Relaxed point defects in BiZrO4 (P-1)

Each is one defect in a periodic cell, named by the atoms that it adds and removes. Nearby atoms may have rearranged, and its site needn't be the most stable one. Unless it was free, the lattice is the bulk crystal's, which may come from another functional.

Bi in place of one O atom (Bi13O47Zr12, charge -1), loosely relaxed in r2SCAN:
72
Lattice="-5.3689 0.985 -7.7938 5.8971 -7.8208 -0.061 -4.8389 -8.4836 7.3844" pbc="T T T"
O -1.71 -5.764 -6.74
Bi -3.427 -4.426 -6.342
O -2.726 -2.312 -6.336
O 0.804 -6.208 -5.896
Zr -6.493 -2.127 -5.276
O -1.777 -8.002 -4.956
Zr -0.942 -6.113 -4.828
O -4.963 -0.896 -4.787
O -2.391 -4.545 -4.456
O -1.59 -10.279 -3.518
O 2.782 -6.342 -3.36
O -5.155 -5.765 -3.404
Zr -3.21 -8.772 -3.255
Zr 2.187 -8.333 -3.329
O -2.196 -1.919 -3.332
O 0.1 -5.707 -3.082
O -2.56 -6.744 -2.816
Zr -3.503 -4.732 -2.661
O -4.459 -2.896 -2.527
O 0.327 -8.427 -2.261
O 0.426 -2.904 -2.253
O -4.765 -8.378 -1.926
Bi -0.406 -10.326 -1.652
O -1.369 -12.16 -1.605
Bi -5.92 -10.235 -1.571
O -1.909 -4.411 -1.452
O -7.498 -8.67 -1.369
Bi -6.174 -6.585 -1.429
O -2.067 -8.977 -1.288
O 2.769 -8.108 -1.33
Bi -1.035 -7.015 -1.326
O 2.351 -4.631 -1.346
Bi -1.627 -1.938 -1.238
O -4.032 -12.746 -1.073
O -4.447 -5.127 -0.841
Bi 0.129 -4.307 -0.654
O 0.16 -10.14 0.344
O -5.102 -10.148 0.452
O -7.525 -6.406 0.518
O -0.208 -2.618 0.602
Bi -8.604 -8.693 0.685
O -2.094 -6.566 0.728
Bi -3.187 -12.857 0.786
O -2.33 -10.953 0.847
Bi -3.396 -8.841 0.887
Bi 1.902 -8.971 1.086
Bi -3.686 -5.23 1.079
O -4.846 -7.035 1.199
O -2.77 -3.361 1.227
O 0.564 -7.292 1.483
O 0.472 -12.447 1.975
O -4.598 -12.292 2.334
Zr -0.828 -10.812 2.3
Zr -5.953 -10.599 2.289
O -7.028 -8.574 2.301
O -0.214 -4.865 2.385
O -1.643 -8.827 2.477
Zr -6.394 -6.608 2.53
O -1.843 -12.809 2.554
Zr -1.043 -6.893 2.77
O 0.935 -9.767 2.894
O -4.362 -9.418 2.911
O -2.767 -5.645 2.975
Zr -3.137 -12.887 4.128
O -1.973 -10.922 4.086
O 0.64 -14.272 4.156
Zr -3.322 -9.356 4.668
O -2.478 -7.493 4.728
Zr 2.387 -13.283 4.804
O 1.299 -11.623 4.859
O -4.992 -8.818 5.86
Bi -0.611 -14.842 6.047

Bi in place of one O atom (Bi13O47Zr12, charge +2, atomic moments summing to 0.9 μB), loosely relaxed in r2SCAN:
72
Lattice="-5.3689 0.985 -7.7938 5.8971 -7.8208 -0.061 -4.8389 -8.4836 7.3844" pbc="T T T"
Bi -4.008 -0.061 -6.759
O -3.116 -2.523 -6.728
O 0.401 -6.215 -6.334
O -0.336 -4.002 -5.399
Zr -6.514 -1.97 -5.407
Zr -1.685 -2.537 -5.348
O -1.77 -7.901 -5.211
Zr -1.229 -5.949 -4.896
O -4.794 -0.946 -4.778
O -2.783 -4.369 -4.672
O -1.37 -9.875 -3.581
Zr -3.116 -8.615 -3.372
O -5.301 -5.781 -3.376
O -1.803 -1.889 -3.431
O 0.083 -5.845 -3.326
Zr 2.246 -8.537 -3.162
O -2.526 -6.541 -3.144
O 2.75 -6.563 -2.976
O -3.851 -10.569 -2.921
Zr -3.65 -4.72 -2.747
O -4.467 -2.821 -2.663
Zr 1.664 -4.718 -2.57
O 0.661 -8.286 -1.807
O -1.316 -12.048 -1.717
Bi -0.366 -10.19 -1.691
O -4.436 -8.154 -1.7
O -1.847 -4.245 -1.704
Bi -5.636 -10.311 -1.543
Bi -0.987 -2.379 -1.463
O -1.942 -8.819 -1.42
Bi -0.913 -6.563 -1.4
Bi -6.141 -6.428 -1.308
O 3.294 -8.893 -1.214
O -7.242 -8.669 -1.196
Bi 4.349 -6.602 -1.073
O -4.121 -12.637 -1.024
O -4.373 -5.132 -0.888
O 0.752 -5.197 -0.753
O 0.097 -10.233 0.349
Bi -3.286 -8.656 0.254
O -0.341 -2.444 0.505
O -1.782 -14.114 0.657
O -2.242 -6.686 0.797
Bi -3.391 -12.786 0.925
O -2.455 -10.944 0.905
Bi 1.932 -8.993 0.886
O 3.054 -6.62 0.895
O -5.173 -9.918 1.14
Bi 1.363 -5.408 1.204
Bi -3.792 -5.137 1.206
O -2.853 -3.213 1.235
O 0.376 -7.242 1.469
O -5.024 -7.082 1.487
O 0.167 -12.456 2.191
Zr -0.813 -10.678 2.287
O -0.329 -4.849 2.281
O -7.075 -8.477 2.475
Zr -0.912 -14.166 2.635
O -2.035 -8.878 2.702
Zr -1.235 -6.936 2.826
O -2.422 -12.801 2.882
O 0.907 -9.635 2.862
Bi -4.932 -8.597 3.019
O -2.73 -5.542 3.132
O 0.597 -14.493 4.15
O -1.251 -10.837 4.321
O -4.018 -11.308 4.807
Zr 2.339 -13.376 4.923
Zr -2.757 -9.541 4.856
O -2.516 -7.497 4.862
O -1.478 -13.11 5.912
O -4.63 -9.074 5.868

Zr in place of one Bi atom (Bi11O48Zr13, charge +3), loosely relaxed in r2SCAN:
72
Lattice="-5.3689 0.985 -7.7938 5.8971 -7.8208 -0.061 -4.8389 -8.4836 7.3844" pbc="T T T"
Bi -3.921 -0.151 -6.606
O -2.889 -2.384 -6.539
O 0.538 -6.376 -6.255
Zr -6.645 -2.041 -5.301
O -1.824 -7.918 -5.206
Zr -1.133 -5.957 -4.927
O -4.903 -0.973 -4.771
O -2.635 -4.366 -4.649
O -1.553 -9.762 -3.422
O -5.236 -5.617 -3.351
O -2.03 -2.102 -3.357
Zr -3.25 -8.484 -3.31
O 0.142 -5.767 -3.298
O -2.499 -6.537 -3.072
Zr -3.678 -0.798 -3.077
O 2.883 -6.636 -3.036
Zr -3.568 -4.556 -2.759
O -4.105 -10.523 -2.727
Zr 1.784 -4.674 -2.696
O -4.617 -2.796 -2.571
O -4.887 -8.134 -1.989
O 0.535 -8.279 -1.819
O -1.373 -12 -1.673
Bi -5.901 -9.974 -1.693
Bi -0.524 -10.115 -1.552
O -1.842 -4.261 -1.538
Bi -6.228 -6.347 -1.399
Bi -1.007 -2.36 -1.425
Bi -0.854 -6.465 -1.34
O 3.279 -8.855 -1.167
O -7.626 -8.719 -1.145
O -3.826 -12.93 -1.043
O -2.28 -8.824 -1.035
O -4.34 -5.175 -0.874
O 1.012 -5.287 -0.781
O -5.119 -10.002 0.273
O 0.091 -10.229 0.416
O -0.255 -2.356 0.571
O -2.19 -6.655 0.809
O -7.692 -6.614 0.75
Zr -3.239 -12.903 0.891
Bi -3.362 -8.861 0.879
Bi 1.928 -8.91 0.925
O 3.198 -6.634 0.918
O -2.48 -10.944 1.049
Bi -3.704 -5.229 1.101
O -2.826 -3.314 1.119
Bi 1.596 -5.302 1.226
O -4.764 -7.172 1.272
O 0.542 -7.135 1.567
O 0.332 -12.626 1.938
O -4.977 -12.487 1.903
Zr -6.085 -10.79 2.148
O -0.215 -4.775 2.209
Zr -0.774 -10.867 2.268
O -7.215 -8.722 2.274
O -1.861 -8.76 2.402
O -4.411 -9.573 2.724
Zr -6.526 -6.702 2.661
O -2.029 -12.909 2.839
Zr -1.118 -6.765 2.823
O 0.915 -9.751 2.888
O -2.648 -5.256 3.055
O 0.684 -14.382 4.164
O -1.547 -10.579 4.223
Zr -3.215 -9.338 4.398
O -2.449 -7.427 4.62
Zr 2.264 -13.287 4.888
O -4.075 -11.384 4.893
O -4.792 -9.005 5.715
O -1.347 -12.851 5.936
Bi -0.342 -15.084 6.198

Zr in place of one Bi atom (Bi11O48Zr13, charge -1), loosely relaxed in r2SCAN:
72
Lattice="-5.3689 0.985 -7.7938 5.8971 -7.8208 -0.061 -4.8389 -8.4836 7.3844" pbc="T T T"
Bi -3.967 -0.137 -6.68
O -2.954 -2.444 -6.451
O 0.457 -6.27 -6.18
Zr -6.602 -2.003 -5.387
O -1.821 -7.879 -5.154
Zr -1.115 -5.905 -4.906
O -4.95 -0.966 -4.718
O -2.771 -4.534 -4.61
O -1.547 -9.908 -3.554
O -5.272 -5.649 -3.357
O -2.066 -2.214 -3.375
Zr -3.139 -8.511 -3.303
O 0.103 -5.752 -3.241
Zr -3.648 -0.805 -3.126
O -2.515 -6.563 -2.964
O 2.849 -6.659 -2.882
O -4.057 -10.532 -2.735
Zr -3.604 -4.627 -2.713
Zr 1.78 -4.704 -2.628
O -4.579 -2.822 -2.58
O -4.778 -8.162 -1.966
O 0.601 -8.278 -1.86
Bi -5.87 -9.988 -1.761
O -1.342 -12.003 -1.699
Bi -0.492 -10.107 -1.653
O -1.872 -4.296 -1.519
Bi -1.029 -2.392 -1.465
O -7.457 -8.659 -1.405
O -2.089 -8.788 -1.288
Bi -0.879 -6.528 -1.282
Bi -6.275 -6.422 -1.347
O 3.277 -8.887 -1.187
O -3.838 -12.917 -1.006
O -4.404 -5.154 -0.822
O 0.974 -5.263 -0.718
O -5.265 -10.064 0.231
O 0.095 -10.156 0.348
O -0.445 -2.435 0.53
O -7.625 -6.444 0.724
Bi -3.402 -8.818 0.806
O -2.208 -6.535 0.827
Bi 1.937 -8.895 0.94
O 3.158 -6.64 0.922
Zr -3.276 -12.905 0.961
O -2.441 -11.011 1.075
Bi -3.812 -5.223 1.177
O -2.967 -3.317 1.23
O -4.921 -7.039 1.349
Bi 1.559 -5.321 1.28
O 0.46 -7.147 1.498
O -5.058 -12.398 1.994
O 0.275 -12.496 2.081
Zr -6.056 -10.654 2.111
Zr -0.754 -10.727 2.21
O -0.255 -4.782 2.272
O -7.193 -8.663 2.409
O -1.804 -8.748 2.541
Zr -0.69 -14.501 2.598
O -4.414 -9.568 2.782
Zr -1.179 -6.79 2.834
O -2.227 -13.095 2.886
O 0.945 -9.672 2.894
O -2.767 -5.404 3.086
O -1.563 -10.803 4.134
O 0.615 -14.347 4.223
Zr -3.139 -9.391 4.386
O -2.507 -7.433 4.706
Zr 2.261 -13.328 4.926
O -4.058 -11.402 4.941
O -4.768 -9.042 5.715
O -1.337 -12.88 5.976
Bi -0.342 -15.109 6.212

Zr in place of one Bi atom (Bi11O48Zr13, charge -3), loosely relaxed in r2SCAN:
72
Lattice="-5.3689 0.985 -7.7938 5.8971 -7.8208 -0.061 -4.8389 -8.4836 7.3844" pbc="T T T"
Bi -3.984 -0.142 -6.618
O -2.958 -2.459 -6.45
O 0.47 -6.254 -6.161
O -0.251 -3.915 -5.383
Zr -6.576 -1.989 -5.355
O -1.817 -7.88 -5.186
Zr -1.132 -5.932 -4.91
O -2.829 -4.676 -4.647
O -4.933 -0.948 -4.639
O -1.561 -9.874 -3.525
O -2.238 -2.38 -3.453
O -5.277 -5.696 -3.354
Zr -3.178 -8.537 -3.307
O 0.061 -5.759 -3.245
Zr -3.611 -0.846 -3.056
O -2.536 -6.637 -2.986
O 2.873 -6.641 -2.925
O -4.062 -10.544 -2.714
Zr -3.586 -4.615 -2.719
Zr 1.765 -4.746 -2.63
O -4.628 -2.848 -2.565
O -4.759 -8.17 -1.902
O 0.619 -8.306 -1.819
O -1.352 -11.999 -1.707
Bi -5.886 -9.992 -1.741
Bi -0.501 -10.103 -1.635
O -2.041 -4.555 -1.468
O -7.474 -8.675 -1.368
Bi -6.289 -6.423 -1.375
Bi -0.959 -2.515 -1.409
Bi -0.964 -6.522 -1.27
O -2.114 -8.821 -1.245
O 3.295 -8.802 -1.234
O -3.808 -12.918 -0.999
O -4.531 -5.113 -0.815
O 0.875 -5.161 -0.706
O -5.268 -10.105 0.241
O 0.121 -10.176 0.353
O -0.459 -2.275 0.717
Bi -3.427 -8.814 0.797
O -2.228 -6.522 0.812
O -7.629 -6.407 0.765
Bi 1.975 -8.889 0.879
O 3.16 -6.642 0.866
Zr -3.294 -12.881 0.976
O -2.449 -10.99 1.061
Bi -3.819 -5.193 1.143
O -2.926 -3.312 1.187
Bi 1.555 -5.334 1.259
O -4.926 -7.012 1.352
O 0.451 -7.153 1.462
O 0.298 -12.474 2.102
Zr -0.75 -10.717 2.202
Zr -6.079 -10.631 2.156
O -0.243 -4.789 2.283
O -7.131 -8.667 2.448
O -1.805 -8.72 2.46
Zr -0.693 -14.474 2.601
O -4.429 -9.547 2.774
Zr -1.186 -6.784 2.835
O -2.181 -13.005 2.898
O 0.979 -9.671 2.856
O -2.762 -5.366 3.07
O -1.363 -10.59 4.136
O 0.634 -14.337 4.207
Zr -3.151 -9.402 4.396
O -2.475 -7.401 4.645
O -3.798 -11.394 4.762
Zr 2.266 -13.327 4.92
O -4.665 -8.972 5.7
O -1.349 -12.872 5.944
Bi -0.297 -15.195 6.168

Zr in place of one O atom (Bi12O47Zr13, charge +2), loosely relaxed in r2SCAN:
72
Lattice="-5.3689 0.985 -7.7938 5.8971 -7.8208 -0.061 -4.8389 -8.4836 7.3844" pbc="T T T"
Bi -3.953 -0.137 -6.821
O -2.796 -2.158 -6.517
O 0.493 -6.187 -6.35
O -1.866 -7.949 -5.074
Zr -6.532 -1.826 -5.074
Zr -1.102 -5.976 -5.001
O 0.931 -8.516 -4.776
O -2.701 -4.723 -4.722
O -2.379 -2.451 -3.596
O -1.754 -10.112 -3.477
O 0.176 -5.825 -3.372
O -5.179 -5.59 -3.409
Zr -3.261 -8.55 -3.291
Zr -3.611 -0.812 -3.159
O -2.52 -6.616 -2.946
O 2.809 -6.56 -2.867
Zr -3.532 -4.454 -2.873
O -4.792 -2.777 -2.855
O -4.226 -10.519 -2.825
Zr 1.875 -4.812 -2.711
O -4.777 -8.189 -1.928
Bi -0.816 -2.238 -1.89
O 0.664 -8.384 -1.809
Bi -5.916 -10.026 -1.678
O -1.419 -12.036 -1.582
Bi -0.469 -10.231 -1.556
Bi -0.85 -6.806 -1.574
O -2.032 -4.214 -1.518
O -7.426 -8.631 -1.385
O -2.438 -1.01 -1.392
O -2.026 -8.789 -1.275
Bi -6.165 -6.33 -1.347
O -3.894 -12.727 -1.063
O 0.643 -4.556 -1.044
O -4.508 -4.87 -0.847
O -5.079 -10.049 0.241
Zr -0.996 -4.426 0.193
O 0.092 -10.197 0.424
O -0.501 -2.462 0.549
O -2.106 -6.225 0.621
O -7.581 -6.381 0.672
Bi -3.337 -8.777 0.751
O 3.332 -6.911 0.837
Bi -3.275 -12.841 0.909
Bi 1.874 -8.838 0.94
O -2.436 -10.913 1.031
Bi 1.911 -5.267 1.052
Bi -3.918 -5.169 1.146
O -2.7 -3.456 1.203
O -4.934 -7.024 1.251
O 0.435 -7.169 1.369
O -5.062 -12.349 1.974
O 0.265 -12.455 2.131
Zr -6.054 -10.501 2.08
O -0.372 -4.686 2.196
Zr -0.81 -10.731 2.329
O -7.093 -8.604 2.534
Zr -0.611 -14.476 2.615
O -1.788 -8.707 2.566
O -2.171 -12.978 2.817
Zr -1.029 -6.737 2.785
O 0.898 -9.647 2.866
O -4.425 -9.594 3.047
O -2.877 -5.605 2.969
O 0.67 -14.325 4.2
O -1.777 -10.856 4.218
Zr -2.999 -9.112 4.429
O -2.338 -7.264 4.715
Zr 2.321 -13.194 4.827
O -4.452 -8.868 5.924
O -1.426 -12.923 6.112
Bi -0.211 -15.151 6.248

Zr in place of one O atom (Bi12O47Zr13, charge +4), loosely relaxed in r2SCAN:
72
Lattice="-5.3689 0.985 -7.7938 5.8971 -7.8208 -0.061 -4.8389 -8.4836 7.3844" pbc="T T T"
O -2.915 -2.399 -6.635
Bi -3.988 -0.119 -6.614
O 0.406 -6.189 -6.332
Zr -6.569 -2.002 -5.407
O -1.827 -7.956 -5.157
Zr -1.459 -2.215 -5.188
Zr -1.236 -5.937 -4.963
O -2.799 -4.456 -4.736
O -4.953 -0.98 -4.716
O -1.586 -10.244 -3.623
Zr -3.21 -8.558 -3.402
O 0.077 -5.785 -3.384
O -5.334 -5.696 -3.395
O -2.209 -2.314 -3.361
Zr 2.205 -8.593 -3.156
O -2.553 -6.516 -3.137
O -4.013 -10.514 -2.965
O 2.827 -6.607 -2.982
Zr -2.893 -12.143 -2.88
Zr -3.567 -4.62 -2.789
Zr 1.707 -4.794 -2.621
O -4.582 -2.839 -2.604
O 0.86 -2.939 -2.306
O 0.629 -8.287 -1.829
O -4.524 -8.127 -1.757
Bi -0.426 -10.164 -1.664
O -1.305 -12.061 -1.608
O -1.885 -4.301 -1.575
Bi -5.629 -10.391 -1.509
O -2.008 -8.81 -1.507
Bi -1.057 -2.394 -1.519
Bi -0.922 -6.536 -1.415
Bi -6.157 -6.425 -1.367
O 3.299 -8.844 -1.231
O -4.032 -12.557 -1.093
O -7.267 -8.745 -1.063
O -4.398 -5.137 -0.85
O 0.822 -5.24 -0.776
Bi -3.369 -8.707 0.233
O -0.003 -10.092 0.38
O -0.472 -2.356 0.468
O -2.309 -6.722 0.658
O -7.675 -6.374 0.7
O 3.112 -6.651 0.812
Bi -3.366 -12.806 0.892
O -2.447 -10.942 0.908
Bi 1.894 -8.943 0.858
Bi 1.536 -5.285 1.145
Bi -3.819 -5.237 1.133
O 0.484 -7.174 1.311
O -2.997 -3.386 1.325
O -4.924 -7.081 1.498
O -5.19 -12.357 1.834
O 0.222 -12.491 1.999
O -0.312 -4.849 2.149
O -4.658 -9.593 2.233
Zr -0.822 -10.762 2.264
O -7.21 -8.612 2.427
Zr -0.895 -14.341 2.582
O -2.117 -8.742 2.727
Zr -0.979 -6.965 2.681
O -2.309 -12.834 2.854
O 0.77 -9.507 2.854
O -2.905 -5.975 3.03
Zr -4.134 -7.949 3.3
O 0.615 -14.315 4.101
O -1.252 -10.876 4.34
Zr -2.754 -9.724 5.021
O -2.749 -7.597 4.976
O -4.831 -9.086 5.07
O -1.445 -13.133 5.949
Bi -0.42 -15.072 6.235

Zr in place of one O atom (Bi12O47Zr13, charge +6), loosely relaxed in r2SCAN:
72
Lattice="-5.3689 0.985 -7.7938 5.8971 -7.8208 -0.061 -4.8389 -8.4836 7.3844" pbc="T T T"
Bi -4.102 -0.107 -6.648
O -3.086 -2.399 -6.515
O 0.364 -6.163 -6.384
Zr -6.52 -1.987 -5.359
O -0.27 -3.866 -5.272
Zr -1.508 -2.251 -5.326
O -1.785 -7.957 -5.115
Zr -1.248 -5.921 -4.911
O -2.801 -4.466 -4.723
O -4.841 -0.915 -4.706
O -1.602 -10.229 -3.604
Zr -3.15 -8.564 -3.425
O 0.081 -5.827 -3.352
O -5.395 -5.709 -3.354
O -2.26 -2.272 -3.4
O 2.834 -6.61 -3.151
O -2.607 -6.542 -3.103
Zr 2.167 -8.595 -3.003
Zr -2.879 -12.18 -2.817
O -4.01 -10.508 -2.835
Zr -3.62 -4.621 -2.793
Zr 1.69 -4.811 -2.673
O -4.639 -2.836 -2.587
O -4.617 -8.304 -1.669
O 0.635 -8.304 -1.704
Bi -5.695 -10.239 -1.634
Bi -0.449 -10.172 -1.6
O -1.899 -4.302 -1.579
Bi -1.071 -2.403 -1.587
O -1.307 -12.074 -1.516
O -2.033 -8.816 -1.476
Bi -0.94 -6.511 -1.354
Bi -6.183 -6.39 -1.298
O 3.327 -8.841 -1.186
O -7.277 -8.847 -1.089
O -4.064 -12.571 -1.036
O 0.908 -5.317 -0.795
O -4.375 -5.163 -0.848
Bi -3.369 -8.793 0.269
O -5.131 -10.247 0.362
O 0.008 -10.087 0.422
O -0.442 -2.29 0.445
O -2.161 -6.62 0.732
O -7.707 -6.37 0.736
O 3.142 -6.59 0.839
Bi -3.402 -12.757 0.938
O -2.45 -10.901 0.948
Bi 1.904 -8.948 0.887
Bi -3.704 -5.212 1.119
Bi 1.482 -5.329 1.179
O -2.922 -3.348 1.344
O 0.485 -7.205 1.399
O -4.835 -6.994 1.463
O 0.28 -12.495 1.993
O -0.328 -4.851 2.213
Zr -0.785 -10.826 2.26
Zr -0.819 -14.286 2.504
O -6.195 -8.638 2.566
Zr -1.053 -6.978 2.708
O -2.249 -12.766 2.857
O 0.792 -9.55 2.891
O -2.367 -8.742 2.856
O -2.92 -5.964 3.095
Zr -4.289 -7.851 3.347
O 0.626 -14.186 4.167
O -1.269 -10.795 4.284
O -3.972 -11.426 5.04
Zr -2.807 -9.664 4.966
O -4.854 -9.115 4.987
O -2.856 -7.547 5.117
O -1.406 -13.003 6.016
Bi -0.4 -15.003 6.31

Zr in place of one O atom (Bi12O47Zr13, charge -2), loosely relaxed in r2SCAN:
72
Lattice="-5.3689 0.985 -7.7938 5.8971 -7.8208 -0.061 -4.8389 -8.4836 7.3844" pbc="T T T"
O -2.969 -2.532 -6.65
Bi -3.935 -0.011 -6.434
O 0.403 -6.24 -6.317
Zr -6.508 -1.925 -5.369
O -1.8 -7.907 -5.179
O -0.381 -4.047 -5.152
Zr -1.687 -2.556 -5.113
Zr -1.204 -5.953 -4.963
O -2.896 -4.566 -4.8
O -4.866 -0.895 -4.595
O -1.479 -9.928 -3.581
Zr -3.159 -8.554 -3.415
O -5.357 -5.739 -3.437
O 0.049 -5.89 -3.326
O -2.409 -2.667 -3.233
O 2.765 -6.58 -3.143
O -2.552 -6.54 -3.139
O -3.955 -10.519 -2.993
Zr -3.617 -0.884 -2.958
Zr -3.604 -4.623 -2.757
Zr 1.669 -4.768 -2.729
O -4.73 -2.844 -2.744
O -4.518 -8.108 -1.85
O 0.692 -8.357 -1.688
O -1.496 -12.005 -1.588
Bi -5.636 -10.266 -1.59
Bi -0.444 -10.221 -1.612
O -2.004 -8.826 -1.438
Bi -0.946 -6.594 -1.388
Bi -6.165 -6.431 -1.34
O -2.141 -4.633 -1.314
Bi -0.987 -2.613 -1.332
O -4.224 -12.561 -1.219
O 3.34 -8.84 -1.229
O -7.409 -8.731 -1.044
O -4.697 -4.869 -1.025
O 0.765 -5.141 -0.826
O 0.334 -10.325 0.328
Bi -3.294 -8.75 0.31
O 3.155 -6.541 0.726
O -0.234 -2.17 0.68
Bi 2.013 -8.936 0.788
O -2.127 -6.969 0.755
O -7.602 -6.325 0.801
Bi -3.405 -12.617 0.863
O -2.131 -10.538 0.903
Bi -3.65 -5.085 0.917
Bi 1.429 -5.39 1.121
O -2.743 -3.105 1.143
O 0.428 -7.2 1.42
O -5.06 -7.151 1.49
O -4.827 -10.067 1.744
O 0.335 -12.43 2.108
O -0.356 -4.817 2.095
Zr -0.698 -10.757 2.282
Zr -0.795 -14.083 2.544
O 0.885 -9.528 2.797
O -6.863 -8.927 2.83
Zr -1.221 -6.914 2.756
O -2.133 -12.583 2.934
O -2.617 -8.656 2.854
Zr -4.778 -8.472 2.996
O -2.659 -5.564 3.077
O 0.672 -14.446 4.03
O -1.119 -10.516 4.325
Zr 2.34 -13.315 4.847
O -3.762 -11.373 4.858
O -4.845 -9.112 4.944
Zr -2.794 -9.556 4.966
O -2.618 -7.454 5.096
O -1.444 -13.067 5.766
Bi -0.456 -15.031 6.105

Zr in place of one O atom (Bi12O47Zr13, charge +3, atomic moments summing to 0.9 μB), loosely relaxed in r2SCAN:
72
Lattice="-5.3689 0.985 -7.7938 5.8971 -7.8208 -0.061 -4.8389 -8.4836 7.3844" pbc="T T T"
O -2.914 -2.257 -6.453
O 0.44 -6.182 -6.423
O -1.836 -7.949 -5.114
Zr -6.443 -1.797 -5.059
Zr -1.098 -5.982 -4.989
O 0.937 -8.406 -4.745
O -2.735 -4.791 -4.714
O -2.359 -2.506 -3.596
O -1.711 -10.09 -3.492
O -5.204 -5.605 -3.41
Zr -3.228 -8.55 -3.326
O 0.141 -5.759 -3.348
Zr -3.583 -0.838 -3.17
O -2.514 -6.637 -2.961
O -4.195 -10.505 -2.859
O 2.82 -6.575 -2.888
Zr -3.531 -4.489 -2.867
O -4.786 -2.78 -2.927
Zr 1.879 -4.869 -2.676
Bi -0.752 -2.225 -2.002
O 0.715 -8.401 -1.794
O -4.687 -8.192 -1.847
Bi -5.878 -10.012 -1.714
O -1.405 -12.033 -1.577
Bi -0.436 -10.238 -1.593
Bi -0.839 -6.81 -1.554
O -1.975 -4.291 -1.581
O -7.399 -8.634 -1.397
O -2.358 -0.992 -1.448
O -2.011 -8.828 -1.304
Bi -6.152 -6.311 -1.35
O -3.895 -12.689 -1.055
O -4.5 -4.85 -0.85
O 0.689 -4.82 -0.852
Zr -1.083 -4.344 0.185
O -5.124 -10.016 0.258
O 0.091 -10.176 0.4
Bi -8.853 -8.551 0.485
Bi -3.322 -8.729 0.569
O -2.111 -6.202 0.617
O -0.508 -2.45 0.627
O -7.619 -6.386 0.691
O 3.263 -6.86 0.8
Bi -3.29 -12.818 0.921
Bi 1.904 -8.86 0.91
O -2.493 -10.877 1.061
Bi 1.821 -5.303 1.125
Bi -3.945 -5.161 1.165
O -2.751 -3.436 1.216
O 0.467 -7.126 1.345
O -4.935 -7.021 1.269
O -5.118 -12.373 1.919
O 0.213 -12.449 2.12
Zr -6.066 -10.504 2.058
O -0.321 -4.7 2.155
Zr -0.804 -10.679 2.287
O -1.878 -8.661 2.513
O -7.041 -8.638 2.531
Zr -0.629 -14.481 2.625
O 0.893 -9.586 2.845
Zr -1.078 -6.729 2.786
O -2.223 -12.975 2.856
O -2.86 -5.566 2.972
O -4.555 -9.818 3.386
O 0.684 -14.342 4.195
O -1.659 -10.757 4.189
Zr -2.966 -9.119 4.461
O -2.346 -7.251 4.715
Zr 2.322 -13.2 4.835
O -4.4 -8.887 6.043
O -1.43 -12.868 6.087
Bi -0.186 -15.152 6.267

O in place of one Bi atom (Bi11O49Zr12, charge +1), loosely relaxed in r2SCAN:
72
Lattice="-5.3689 0.985 -7.7938 5.8971 -7.8208 -0.061 -4.8389 -8.4836 7.3844" pbc="T T T"
O 0.27 -6.548 -6.602
Bi -3.921 -0.048 -6.586
O -2.996 -2.378 -6.369
O -0.43 -3.985 -5.403
Zr -6.602 -1.98 -5.354
O -1.934 -7.913 -5.109
Zr -0.981 -5.894 -5.065
O -2.84 -4.676 -4.66
O -4.959 -0.848 -4.744
O -1.599 -9.988 -3.541
O 0.179 -5.83 -3.356
O -5.293 -5.69 -3.368
O -2.086 -2.242 -3.316
Zr -3.184 -8.527 -3.249
Zr -3.619 -0.814 -3.089
O 2.93 -6.651 -2.869
O -2.594 -6.593 -2.847
Zr -3.601 -4.665 -2.761
O -4.127 -10.515 -2.724
Zr 1.822 -4.73 -2.671
O -4.597 -2.823 -2.594
O 0.625 -8.325 -1.816
O -4.852 -8.173 -1.846
O -1.355 -12.047 -1.747
Bi -0.491 -10.142 -1.61
Bi -5.933 -9.997 -1.645
O -1.871 -4.321 -1.493
Bi -0.979 -2.443 -1.43
O -2.093 -8.798 -1.286
Bi -0.859 -6.551 -1.335
Bi -6.345 -6.403 -1.303
O 3.372 -8.816 -1.113
O -7.665 -8.734 -1.105
Bi 4.508 -6.77 -0.975
O -4.475 -5.124 -0.854
O -3.759 -12.437 -0.683
O 0.952 -5.232 -0.749
O -5.24 -10.058 0.297
O -0.067 -10.229 0.438
O -3.2 -12.304 0.512
O -0.184 -2.422 0.546
O -2.484 -11.16 0.626
O -2.202 -6.615 0.716
Bi -3.462 -8.702 0.799
O -7.629 -6.732 0.8
O 3.076 -6.715 0.837
Bi 1.865 -8.905 1.001
Bi -3.72 -5.203 1.062
O -2.835 -3.308 1.143
Bi 1.546 -5.288 1.247
O -4.825 -7.052 1.376
O 0.453 -7.161 1.486
O 0.404 -12.542 2.011
Zr -6.05 -10.702 2.147
O -0.28 -4.785 2.237
Zr -0.754 -10.886 2.363
O -1.86 -8.817 2.445
O -7.266 -8.693 2.442
Zr -0.611 -14.448 2.684
O -4.407 -9.562 2.751
Zr -1.131 -6.864 2.81
O 0.874 -9.789 2.927
O -2.716 -5.429 2.991
O -1.821 -12.808 3.063
O 0.73 -14.297 4.282
O -1.519 -10.513 4.293
Zr -3.226 -9.351 4.38
O -2.526 -7.433 4.717
Zr 2.334 -13.194 4.757
O -4.051 -11.422 4.872
O -4.818 -9.058 5.679
O -1.398 -12.85 6.057
